Relaxed surfaces of MgPdSb (F-43m)

Miller indices refer to the conventional cell with roughly a = 6.3 Å. A slab's termination, or an adsorbate's site, needn't be the most stable one. Unless it was free, the lattice is the bulk crystal's, which may come from another functional.

A (110) slab (4 Mg, 4 Pd and 4 Sb atoms), relaxed in RPBE:
12
Lattice="4.5318 0 0 0 6.4089 0 0 0 21.1177" pbc="T T F"
Sb 0 3.181 7.05
Pd 2.266 1.694 7.321
Mg 0 0.105 7.379
Pd 0 4.703 9.379
Sb 2.266 6.366 9.416
Mg 2.266 3.177 9.483
Mg 0 6.382 11.635
Pd 2.266 1.498 11.738
Sb 0 3.162 11.701
Mg 2.266 3.31 13.739
Pd 0 4.899 13.796
Sb 2.266 6.386 14.067

A (110) slab with H added as an adsorbate (1 H, 8 Mg, 8 Pd and 8 Sb atoms), relaxed in RPBE with the first 12 atoms held:
25
Lattice="4.5318 6.4089 0 -4.5318 6.4089 0 0 0 21.1177" pbc="T T F"
Sb 0 3.181 5.8
Sb 0 9.59 5.8
Mg 0 0.105 6.129
Mg 0 6.514 6.129
Pd -2.266 8.103 6.071
Pd 2.266 8.103 6.071
Pd 0 4.703 8.129
Pd 0 11.112 8.129
Sb -2.266 6.366 8.166
Sb 2.266 6.366 8.166
Mg -2.266 9.586 8.233
Mg 2.266 9.586 8.233
Mg -0.001 6.382 10.382
Sb -0.022 9.552 10.412
Sb -0.009 3.137 10.458
Pd -2.281 7.896 10.464
Pd 2.277 7.914 10.471
Mg 0.004 12.699 10.497
Pd -0.015 4.871 12.528
Mg -2.279 9.56 12.603
Mg 2.229 9.604 12.606
Sb 2.324 6.287 12.717
Sb -2.297 6.353 12.763
Pd -0.054 11.076 12.759
H 0.579 9.772 13.672

A (110) slab with H added as an adsorbate (1 H, 8 Mg, 8 Pd and 8 Sb atoms), relaxed in RPBE with the first 12 atoms held:
25
Lattice="4.5318 6.4089 0 -4.5318 6.4089 0 0 0 21.1177" pbc="T T F"
Sb 0 3.181 5.8
Sb 0 9.59 5.8
Mg 0 0.105 6.129
Mg 0 6.514 6.129
Pd -2.266 8.103 6.071
Pd 2.266 8.103 6.071
Pd 0 4.703 8.129
Pd 0 11.112 8.129
Sb -2.266 6.366 8.166
Sb 2.266 6.366 8.166
Mg -2.266 9.586 8.233
Mg 2.266 9.586 8.233
Sb 0 3.138 10.376
Mg 0 12.766 10.411
Mg 0 6.304 10.486
Pd -2.262 7.904 10.471
Pd 2.262 7.904 10.471
Sb 0 9.533 10.469
Mg -2.174 3.124 12.649
Mg 2.174 3.124 12.649
Pd 0 11.228 12.553
Pd 0 4.668 12.72
Sb -2.23 6.299 12.738
Sb 2.23 6.299 12.738
H 0 3.158 13.503
